Relaxed structures from a DFT study of CoCp(CO)2 adsorbed on Co/Si-terminated CoSi(100)

They can include metastable forms and reference structures, such as a clean host or a free molecule. Learned potentials proposed many of the starting structures, and made any amorphous part.

A slab (C7Co65H5O2Si64), relaxed in rev-vdW-DF2 with the first 64 atoms held:
143
Lattice="12.4992 0 0 0 12.4992 0 0 0 25" pbc="T T F"
Co 0 2.219 6
Co 6.25 2.219 6
Co 3.125 5.344 6
Co 9.374 5.344 6
Co 0 8.469 6
Co 6.25 8.469 6
Co 3.125 11.594 6
Co 9.374 11.594 6
Si 0.983 0 6.055
Si 7.232 0 6.055
Si 4.107 3.125 6.055
Si 10.357 3.125 6.055
Si 0.983 6.25 6.055
Si 7.232 6.25 6.055
Si 4.107 9.374 6.055
Si 10.357 9.374 6.055
Si 4.687 0.58 6.874
Si 10.937 0.58 6.874
Co 2.468 1.562 6.929
Co 8.718 1.562 6.929
Si 1.562 3.704 6.874
Si 7.812 3.704 6.874
Co 5.593 4.687 6.929
Co 11.842 4.687 6.929
Si 4.687 6.829 6.874
Si 10.937 6.829 6.874
Co 2.468 7.812 6.929
Co 8.718 7.812 6.929
Si 1.562 9.954 6.874
Si 7.812 9.954 6.874
Co 5.593 10.937 6.929
Co 11.842 10.937 6.929
Co 4.687 2.468 8.21
Co 10.937 2.468 8.21
Co 1.562 5.593 8.21
Co 7.812 5.593 8.21
Co 4.687 8.718 8.21
Co 10.937 8.718 8.21
Co 1.562 11.842 8.21
Co 7.812 11.842 8.21
Si 0.58 1.562 8.264
Si 6.829 1.562 8.264
Si 3.704 4.687 8.264
Si 9.954 4.687 8.264
Si 0.58 7.812 8.264
Si 6.829 7.812 8.264
Si 3.704 10.937 8.264
Si 9.954 10.937 8.264
Co 5.344 0 9.139
Co 11.594 0 9.139
Si 3.125 0.983 9.084
Si 9.374 0.983 9.084
Co 2.219 3.125 9.139
Co 8.469 3.125 9.139
Si 0 4.107 9.084
Si 6.25 4.107 9.084
Co 5.344 6.25 9.139
Co 11.594 6.25 9.139
Si 3.125 7.232 9.084
Si 9.374 7.232 9.084
Co 2.219 9.374 9.139
Co 8.469 9.374 9.139
Si 0 10.357 9.084
Si 6.25 10.357 9.084
Co 0.015 2.221 10.427
Co 6.263 2.225 10.427
Co 9.395 5.34 10.424
Co 3.139 5.35 10.425
Co 0.009 8.464 10.424
Co 6.261 8.463 10.425
Co 3.137 11.591 10.424
Co 9.382 11.589 10.423
Si 0.984 0.006 10.482
Si 4.11 3.128 10.498
Si 10.364 3.127 10.494
Si 0.987 6.253 10.502
Si 7.238 6.254 10.489
Si 4.104 9.371 10.491
Si 10.356 9.37 10.492
Si 7.229 12.494 10.494
Si 4.694 0.572 11.3
Si 10.94 0.572 11.299
Co 2.487 1.541 11.307
Co 8.734 1.527 11.307
Si 1.576 3.703 11.302
Si 7.834 3.69 11.292
Co 5.597 4.689 11.341
Co 11.875 4.668 11.317
Si 4.71 6.809 11.323
Si 10.945 6.823 11.308
Co 2.469 7.81 11.338
Co 8.74 7.784 11.31
Si 1.567 9.949 11.305
Si 7.817 9.937 11.3
Co 5.603 10.901 11.318
Co 11.848 10.917 11.293
Co 4.74 2.486 12.621
Co 10.986 2.486 12.609
Co 1.631 5.623 12.639
Co 7.872 5.601 12.593
Co 4.72 8.687 12.597
Co 10.989 8.749 12.621
Co 7.85 11.849 12.611
Co 1.596 11.869 12.592
Si 0.615 1.55 12.849
Si 9.994 4.673 12.849
Si 3.713 10.924 12.81
Si 9.973 10.923 12.849
Si 6.865 1.523 12.854
Si 3.752 4.665 12.86
Si 0.607 7.803 12.856
Si 6.858 7.766 12.869
Co 2.214 3.077 13.403
Co 8.483 3.059 13.393
Si 6.382 4.018 13.434
Co 11.586 6.205 13.415
Co 8.454 9.316 13.402
Si 0.071 10.341 13.428
Co 5.326 12.433 13.397
Co 11.589 12.451 13.408
Si 3.214 0.942 13.462
Si 9.473 0.934 13.467
Si 0.102 4.072 13.471
Si 3.196 7.15 13.477
Si 9.468 7.201 13.476
Co 2.203 9.327 13.536
Si 6.328 10.264 13.464
Co 5.391 6.123 13.606
Co 4.002 8.603 15.147
C 2.054 9.257 15.345
C 4.602 5.662 15.444
H 4.527 4.59 15.65
C 5.801 6.414 15.661
H 6.795 5.984 15.783
C 4.459 10.16 15.812
C 3.48 6.558 15.927
H 2.45 6.21 16.025
C 5.435 7.641 16.374
O 1.451 9.343 16.353
O 4.665 11.128 16.418
C 4.054 7.555 16.785
H 6.178 8.294 16.831
H 3.568 8.069 17.613

A slab (C7Co65H5O2Si64), relaxed in rev-vdW-DF2 with the first 64 atoms held:
143
Lattice="12.4992 0 0 0 12.4992 0 0 0 25" pbc="T T F"
Co 0 2.219 6
Co 6.25 2.219 6
Co 3.125 5.344 6
Co 9.374 5.344 6
Co 0 8.469 6
Co 6.25 8.469 6
Co 3.125 11.594 6
Co 9.374 11.594 6
Si 0.983 0 6.055
Si 7.232 0 6.055
Si 4.107 3.125 6.055
Si 10.357 3.125 6.055
Si 0.983 6.25 6.055
Si 7.232 6.25 6.055
Si 4.107 9.374 6.055
Si 10.357 9.374 6.055
Si 4.687 0.58 6.874
Si 10.937 0.58 6.874
Co 2.468 1.562 6.929
Co 8.718 1.562 6.929
Si 1.562 3.704 6.874
Si 7.812 3.704 6.874
Co 5.593 4.687 6.929
Co 11.842 4.687 6.929
Si 4.687 6.829 6.874
Si 10.937 6.829 6.874
Co 2.468 7.812 6.929
Co 8.718 7.812 6.929
Si 1.562 9.954 6.874
Si 7.812 9.954 6.874
Co 5.593 10.937 6.929
Co 11.842 10.937 6.929
Co 4.687 2.468 8.21
Co 10.937 2.468 8.21
Co 1.562 5.593 8.21
Co 7.812 5.593 8.21
Co 4.687 8.718 8.21
Co 10.937 8.718 8.21
Co 1.562 11.842 8.21
Co 7.812 11.842 8.21
Si 0.58 1.562 8.264
Si 6.829 1.562 8.264
Si 3.704 4.687 8.264
Si 9.954 4.687 8.264
Si 0.58 7.812 8.264
Si 6.829 7.812 8.264
Si 3.704 10.937 8.264
Si 9.954 10.937 8.264
Co 5.344 0 9.139
Co 11.594 0 9.139
Si 3.125 0.983 9.084
Si 9.374 0.983 9.084
Co 2.219 3.125 9.139
Co 8.469 3.125 9.139
Si 0 4.107 9.084
Si 6.25 4.107 9.084
Co 5.344 6.25 9.139
Co 11.594 6.25 9.139
Si 3.125 7.232 9.084
Si 9.374 7.232 9.084
Co 2.219 9.374 9.139
Co 8.469 9.374 9.139
Si 0 10.357 9.084
Si 6.25 10.357 9.084
Co 0.013 2.217 10.424
Co 6.264 2.214 10.419
Co 3.139 5.338 10.425
Co 9.385 5.34 10.427
Co 0.014 8.463 10.426
Co 6.26 8.466 10.426
Co 3.14 11.611 10.433
Co 9.386 11.591 10.425
Si 0.99 0.009 10.497
Si 7.233 -0.001 10.495
Si 4.106 3.123 10.492
Si 10.357 3.123 10.491
Si 7.232 6.248 10.491
Si 0.986 6.25 10.485
Si 4.106 9.373 10.493
Si 10.358 9.373 10.492
Si 4.696 0.566 11.31
Si 10.941 0.574 11.295
Co 8.739 1.538 11.311
Si 1.578 3.697 11.316
Si 7.816 3.694 11.3
Co 5.609 4.661 11.303
Co 11.854 4.666 11.3
Si 4.692 6.821 11.301
Si 10.942 6.821 11.302
Co 2.486 7.787 11.313
Co 8.733 7.785 11.312
Si 1.57 9.945 11.301
Si 7.821 9.943 11.302
Co 5.61 10.903 11.31
Co 11.86 10.912 11.305
Co 2.471 1.57 11.394
Co 4.722 2.472 12.592
Co 10.989 2.498 12.617
Co 1.597 5.595 12.594
Co 7.853 5.612 12.61
Co 4.732 8.738 12.614
Co 10.986 8.736 12.609
Co 1.613 11.855 12.607
Co 7.864 11.862 12.609
Si 0.603 1.547 12.803
Si 6.854 1.551 12.835
Si 3.733 4.661 12.829
Si 9.975 4.677 12.84
Si 0.614 7.785 12.843
Si 6.857 7.791 12.845
Si 9.99 10.918 12.845
Si 3.733 10.93 12.855
Co 8.46 3.073 13.406
Co 5.329 6.196 13.403
Co 11.585 6.202 13.418
Co 2.212 9.321 13.407
Co 8.467 9.32 13.405
Co 5.364 12.436 13.395
Co 11.587 12.455 13.394
Si 9.477 0.946 13.47
Si 0.051 4.087 13.454
Si 6.337 4.066 13.457
Si 3.217 7.185 13.471
Si 9.47 7.195 13.474
Si 0.092 10.321 13.459
Si 6.355 10.312 13.469
Si 3.242 0.917 13.596
Co 2.228 3.104 13.608
C 2.344 3.724 15.288
H 12.464 0.797 15.428
Co 2.686 1.736 15.768
H 1.929 11.462 15.761
C 4.362 2.114 15.985
C 0.788 0.858 16.145
O 2.348 4.598 16.081
O 5.457 2.343 16.275
C 1.818 12.387 16.322
C 0.986 1.919 17.085
H 0.374 2.814 17.169
C 2.689 0.382 17.332
H 3.591 12.392 17.691
C 2.163 1.642 17.811
H 2.618 2.277 18.567

A slab (C7Co65H5O2Si64), relaxed in rev-vdW-DF2 with the first 64 atoms held:
143
Lattice="12.4992 0 0 0 12.4992 0 0 0 25" pbc="T T F"
Co 0 2.219 6
Co 6.25 2.219 6
Co 3.125 5.344 6
Co 9.374 5.344 6
Co 0 8.469 6
Co 6.25 8.469 6
Co 3.125 11.594 6
Co 9.374 11.594 6
Si 0.983 0 6.055
Si 7.232 0 6.055
Si 4.107 3.125 6.055
Si 10.357 3.125 6.055
Si 0.983 6.25 6.055
Si 7.232 6.25 6.055
Si 4.107 9.374 6.055
Si 10.357 9.374 6.055
Si 4.687 0.58 6.874
Si 10.937 0.58 6.874
Co 2.468 1.562 6.929
Co 8.718 1.562 6.929
Si 1.562 3.704 6.874
Si 7.812 3.704 6.874
Co 5.593 4.687 6.929
Co 11.842 4.687 6.929
Si 4.687 6.829 6.874
Si 10.937 6.829 6.874
Co 2.468 7.812 6.929
Co 8.718 7.812 6.929
Si 1.562 9.954 6.874
Si 7.812 9.954 6.874
Co 5.593 10.937 6.929
Co 11.842 10.937 6.929
Co 4.687 2.468 8.21
Co 10.937 2.468 8.21
Co 1.562 5.593 8.21
Co 7.812 5.593 8.21
Co 4.687 8.718 8.21
Co 10.937 8.718 8.21
Co 1.562 11.842 8.21
Co 7.812 11.842 8.21
Si 0.58 1.562 8.264
Si 6.829 1.562 8.264
Si 3.704 4.687 8.264
Si 9.954 4.687 8.264
Si 0.58 7.812 8.264
Si 6.829 7.812 8.264
Si 3.704 10.937 8.264
Si 9.954 10.937 8.264
Co 5.344 0 9.139
Co 11.594 0 9.139
Si 3.125 0.983 9.084
Si 9.374 0.983 9.084
Co 2.219 3.125 9.139
Co 8.469 3.125 9.139
Si 0 4.107 9.084
Si 6.25 4.107 9.084
Co 5.344 6.25 9.139
Co 11.594 6.25 9.139
Si 3.125 7.232 9.084
Si 9.374 7.232 9.084
Co 2.219 9.374 9.139
Co 8.469 9.374 9.139
Si 0 10.357 9.084
Si 6.25 10.357 9.084
Co 0.014 2.214 10.426
Co 6.267 2.23 10.428
Co 3.133 5.341 10.424
Co 9.391 5.337 10.418
Co 0.013 8.465 10.427
Co 6.264 8.463 10.427
Co 3.138 11.585 10.427
Co 9.386 11.601 10.429
Si 7.234 0.001 10.497
Si 4.11 3.126 10.484
Si 10.363 3.124 10.489
Si 0.981 6.249 10.49
Si 7.233 6.255 10.482
Si 4.111 9.373 10.491
Si 10.358 9.375 10.489
Si 0.985 12.496 10.495
Si 4.694 0.561 11.3
Si 10.952 0.569 11.304
Co 2.485 1.539 11.313
Co 8.728 1.553 11.343
Si 1.564 3.695 11.303
Si 7.829 3.697 11.302
Co 11.863 4.663 11.309
Si 4.703 6.824 11.314
Si 10.94 6.82 11.299
Co 2.484 7.786 11.306
Co 8.732 7.791 11.299
Si 1.569 9.942 11.305
Si 7.817 9.948 11.303
Co 5.612 10.909 11.317
Co 11.858 10.908 11.311
Co 5.586 4.698 11.364
Co 4.729 2.471 12.589
Co 10.99 2.488 12.608
Co 1.606 5.624 12.617
Co 7.839 5.594 12.574
Co 4.726 8.709 12.604
Co 10.977 8.737 12.606
Co 1.611 11.856 12.613
Co 7.857 11.86 12.622
Si 6.849 1.529 12.841
Si 3.71 4.676 12.773
Si 9.973 4.666 12.817
Si 0.596 7.798 12.842
Si 6.862 7.78 12.839
Si 3.738 10.904 12.845
Si 9.983 10.914 12.847
Si 0.616 1.545 12.85
Co 2.21 3.081 13.415
Co 11.568 6.2 13.41
Si 9.456 7.194 13.448
Co 2.215 9.315 13.42
Co 8.451 9.322 13.409
Co 5.331 12.44 13.416
Co 11.596 12.443 13.405
Si 3.217 0.942 13.466
Si 9.489 0.929 13.474
Co 8.471 3.055 13.462
Si 6.325 3.99 13.467
Si 0.09 4.078 13.472
Si 3.19 7.195 13.463
Si 0.097 10.314 13.474
Si 6.34 10.307 13.477
Co 5.392 6.189 13.627
H 8.857 3.168 15.239
C 5.531 6.735 15.319
Co 6.116 4.685 15.666
C 8.08 3.718 15.838
C 4.466 4.239 15.813
H 8.82 5.837 15.793
O 3.374 3.905 16.018
C 8.168 5.092 16.241
O 5.486 7.523 16.192
H 6.77 2.055 16.572
C 7.089 3.093 16.644
C 7.289 5.297 17.339
C 6.608 4.074 17.585
H 7.127 6.239 17.856
H 5.856 3.898 18.349

A slab (C7Co65H5O2Si64), relaxed in rev-vdW-DF2 with the first 64 atoms held:
143
Lattice="12.4992 0 0 0 12.4992 0 0 0 25" pbc="T T F"
Co 0 2.219 6
Co 6.25 2.219 6
Co 3.125 5.344 6
Co 9.374 5.344 6
Co 0 8.469 6
Co 6.25 8.469 6
Co 3.125 11.594 6
Co 9.374 11.594 6
Si 0.983 0 6.055
Si 7.232 0 6.055
Si 4.107 3.125 6.055
Si 10.357 3.125 6.055
Si 0.983 6.25 6.055
Si 7.232 6.25 6.055
Si 4.107 9.374 6.055
Si 10.357 9.374 6.055
Si 4.687 0.58 6.874
Si 10.937 0.58 6.874
Co 2.468 1.562 6.929
Co 8.718 1.562 6.929
Si 1.562 3.704 6.874
Si 7.812 3.704 6.874
Co 5.593 4.687 6.929
Co 11.842 4.687 6.929
Si 4.687 6.829 6.874
Si 10.937 6.829 6.874
Co 2.468 7.812 6.929
Co 8.718 7.812 6.929
Si 1.562 9.954 6.874
Si 7.812 9.954 6.874
Co 5.593 10.937 6.929
Co 11.842 10.937 6.929
Co 4.687 2.468 8.21
Co 10.937 2.468 8.21
Co 1.562 5.593 8.21
Co 7.812 5.593 8.21
Co 4.687 8.718 8.21
Co 10.937 8.718 8.21
Co 1.562 11.842 8.21
Co 7.812 11.842 8.21
Si 0.58 1.562 8.264
Si 6.829 1.562 8.264
Si 3.704 4.687 8.264
Si 9.954 4.687 8.264
Si 0.58 7.812 8.264
Si 6.829 7.812 8.264
Si 3.704 10.937 8.264
Si 9.954 10.937 8.264
Co 5.344 0 9.139
Co 11.594 0 9.139
Si 3.125 0.983 9.084
Si 9.374 0.983 9.084
Co 2.219 3.125 9.139
Co 8.469 3.125 9.139
Si 0 4.107 9.084
Si 6.25 4.107 9.084
Co 5.344 6.25 9.139
Co 11.594 6.25 9.139
Si 3.125 7.232 9.084
Si 9.374 7.232 9.084
Co 2.219 9.374 9.139
Co 8.469 9.374 9.139
Si 0 10.357 9.084
Si 6.25 10.357 9.084
Co 0.014 2.214 10.426
Co 6.268 2.231 10.428
Co 3.133 5.341 10.424
Co 9.39 5.337 10.418
Co 0.013 8.465 10.427
Co 6.264 8.464 10.427
Co 3.138 11.586 10.427
Co 9.386 11.601 10.429
Si 7.234 0.001 10.497
Si 4.111 3.127 10.485
Si 10.363 3.124 10.489
Si 0.981 6.248 10.49
Si 7.233 6.254 10.483
Si 4.111 9.373 10.49
Si 10.357 9.376 10.489
Si 0.985 12.496 10.495
Si 4.694 0.562 11.3
Si 10.951 0.569 11.304
Co 2.485 1.54 11.313
Co 8.728 1.551 11.341
Si 1.564 3.695 11.303
Si 7.828 3.697 11.303
Co 11.863 4.663 11.309
Si 4.703 6.824 11.313
Si 10.94 6.82 11.298
Co 2.483 7.787 11.306
Co 8.732 7.791 11.299
Si 1.569 9.942 11.304
Si 7.817 9.948 11.303
Co 5.612 10.91 11.317
Co 11.858 10.908 11.311
Co 5.586 4.699 11.366
Co 4.729 2.472 12.59
Co 10.99 2.488 12.609
Co 1.606 5.624 12.617
Co 7.839 5.595 12.575
Co 4.725 8.71 12.604
Co 10.977 8.738 12.606
Co 1.611 11.857 12.613
Co 7.857 11.86 12.621
Si 0.616 1.545 12.85
Si 6.849 1.531 12.842
Si 3.71 4.676 12.773
Si 9.973 4.667 12.818
Si 0.596 7.798 12.842
Si 6.862 7.782 12.839
Si 3.738 10.905 12.845
Si 9.983 10.915 12.847
Co 2.21 3.081 13.415
Co 11.569 6.2 13.41
Si 9.456 7.195 13.447
Co 2.214 9.316 13.419
Co 8.451 9.322 13.409
Co 5.331 12.44 13.416
Co 11.595 12.444 13.406
Si 3.217 0.943 13.466
Si 9.488 0.931 13.475
Co 8.47 3.057 13.456
Si 6.326 3.994 13.474
Si 0.09 4.078 13.472
Si 3.188 7.196 13.46
Si 0.097 10.314 13.474
Si 6.34 10.308 13.477
Co 5.389 6.192 13.626
H 8.838 3.197 15.271
C 5.504 6.743 15.318
Co 6.114 4.701 15.674
C 4.469 4.234 15.814
H 8.809 5.871 15.792
C 8.078 3.75 15.882
O 3.38 3.889 16.017
O 5.437 7.533 16.188
C 8.158 5.132 16.253
H 6.772 2.098 16.644
C 7.086 3.138 16.694
C 7.272 5.357 17.343
C 6.596 4.138 17.612
H 7.102 6.309 17.838
H 5.84 3.976 18.376
